Relaxed structures: Pnma Sr2Ge(001) on Fddd RuGa2(010)

1 cell of Sr2Ge(001) on 2 of RuGa2(010), with [010] along [101]; the film is strained by +3.1% and −5.0% in the plane and +0.9% along its normal. The learned potential PET-MAD placed the film on the substrate, for up to three pairs of terminations. DFT then relaxed up to 6 Å on each side of the interface, with the rest of the substrate held and the rest of the film rigid, and the same atoms of each slab alone.

The interface (44 Ga, 10 Ge, 22 Ru and 20 Sr atoms), relaxed in r2SCAN+rVV10:
96
Lattice="-2.3571 4.3342 0 -7.0712 -4.3342 0 0 0 60.48" pbc="T T F"
Ga -9.407 -0.016 7.512
Ga -4.693 -0.016 7.512
Ru -5.883 -2.175 8.256
Ru -3.525 2.159 8.256
Ga -7.054 -0.003 8.694
Ga -2.34 -0.003 8.694
Ga -8.243 -2.166 9.349
Ga -5.886 2.168 9.349
Ru -9.425 -0.002 10.213
Ru -4.711 -0.002 10.213
Ga -5.888 -2.171 10.776
Ga -3.531 2.163 10.776
Ga -7.069 -0.003 11.509
Ga -2.355 -0.003 11.509
Ru -8.248 -2.168 12.204
Ru -5.891 2.166 12.204
Ga -4.714 0 12.819
Ga 0 0 12.819
Ga -5.893 -2.167 13.539
Ga -3.536 2.167 13.539
Ru -7.071 0 14.199
Ru -2.357 0 14.199
Ga -3.536 -2.167 14.858
Ga -1.179 2.167 14.858
Ga -4.714 0 15.579
Ga 0 0 15.579
Ru -5.893 -2.167 16.238
Ru -3.536 2.167 16.238
Ga -7.071 0 16.897
Ga -2.357 0 16.897
Ga -3.536 -2.167 17.618
Ga -1.179 2.167 17.618
Ru -4.714 0 18.277
Ru 0 0 18.277
Ga -5.893 -2.167 18.937
Ga -3.536 2.167 18.937
Ga -7.071 0 19.657
Ga -2.357 0 19.657
Ru -3.536 -2.167 20.317
Ru -1.179 2.167 20.317
Ga -4.714 0 20.976
Ga 0 0 20.976
Ga -5.893 -2.167 21.697
Ga -3.536 2.167 21.697
Ru -7.071 0 22.356
Ru -2.357 0 22.356
Ga -3.536 -2.167 23.016
Ga -1.179 2.167 23.016
Ga -4.714 0 23.736
Ga 0 0 23.736
Ru -5.893 -2.182 24.399
Ru -3.531 2.17 24.4
Ga -2.351 0.005 25.033
Ga -7.074 -0.019 25.05
Ga -5.896 2.16 25.715
Ga -8.241 -2.176 25.816
Ru -4.714 -0.011 26.337
Ru -9.418 -0.013 26.458
Ga -3.518 2.136 27.224
Ga -5.92 -2.17 27.268
Ga -7.103 -0.021 27.813
Ga -2.258 -0.013 27.754
Ru -5.898 2.141 28.276
Ru -1.218 2.193 28.58
Ga -4.625 0.009 28.821
Ga -6.966 -4.26 29.2
Sr -4.226 2.374 30.734
Ge -1.266 1.211 31.047
Sr -5.552 -1.551 31.171
Sr -8.653 -0.475 32.82
Ge -5.977 1.15 33.223
Sr -2.856 0.198 33.815
Sr -6.289 -1.908 35.272
Ge -2.362 3.369 35.901
Sr -5.163 1.667 36.202
Sr -1.861 0.789 37.68
Ge -4.659 -0.91 37.98
Sr -7.774 0.049 38.618
Sr -4.235 2.214 40.091
Ge -1.121 1.255 40.727
Sr -5.391 -1.375 41.028
Sr -8.697 -0.499 42.51
Ge -5.896 1.203 42.81
Sr -2.784 0.239 43.448
Sr -6.322 -1.926 44.921
Ge -2.362 3.369 45.559
Sr -5.163 1.667 45.861
Sr -1.861 0.789 47.338
Ge -4.659 -0.91 47.638
Sr -7.774 0.049 48.277
Sr -4.182 2.249 49.782
Ge -1.141 1.191 50.509
Sr -5.483 -1.433 50.609
Ge -5.858 1.234 52.252
Sr -8.541 -0.431 52.378
Sr -3.223 -0.083 53.054

The strained slab of Pnma Sr2Ge(001) alone (10 Ge and 20 Sr atoms), relaxed in r2SCAN+rVV10:
30
Lattice="-2.3571 4.3342 0 -7.0712 -4.3342 0 0 0 35.84" pbc="T T F"
Sr -3.794 2.454 6.632
Sr -5.546 -1.522 7.306
Ge -1.155 1.143 7.434
Sr -8.599 -0.527 9.072
Ge -5.874 1.198 9.169
Sr -2.836 0.124 9.902
Sr -6.326 -2.04 11.403
Ge -2.338 3.3 12.054
Sr -5.139 1.598 12.356
Sr -1.836 0.72 13.833
Ge -4.635 -0.979 14.133
Sr -7.749 -0.021 14.772
Sr -4.211 2.145 16.244
Ge -1.097 1.186 16.881
Sr -5.367 -1.444 17.181
Sr -8.672 -0.568 18.663
Ge -5.872 1.134 18.963
Sr -2.76 0.17 19.601
Sr -6.298 -1.995 21.074
Ge -2.338 3.3 21.712
Sr -5.139 1.598 22.014
Sr -1.836 0.72 23.492
Ge -4.635 -0.979 23.792
Sr -7.749 -0.021 24.43
Sr -4.158 2.18 25.935
Ge -1.117 1.121 26.663
Sr -5.459 -1.503 26.762
Ge -5.834 1.165 28.406
Sr -8.517 -0.5 28.531
Sr -3.199 -0.152 29.208
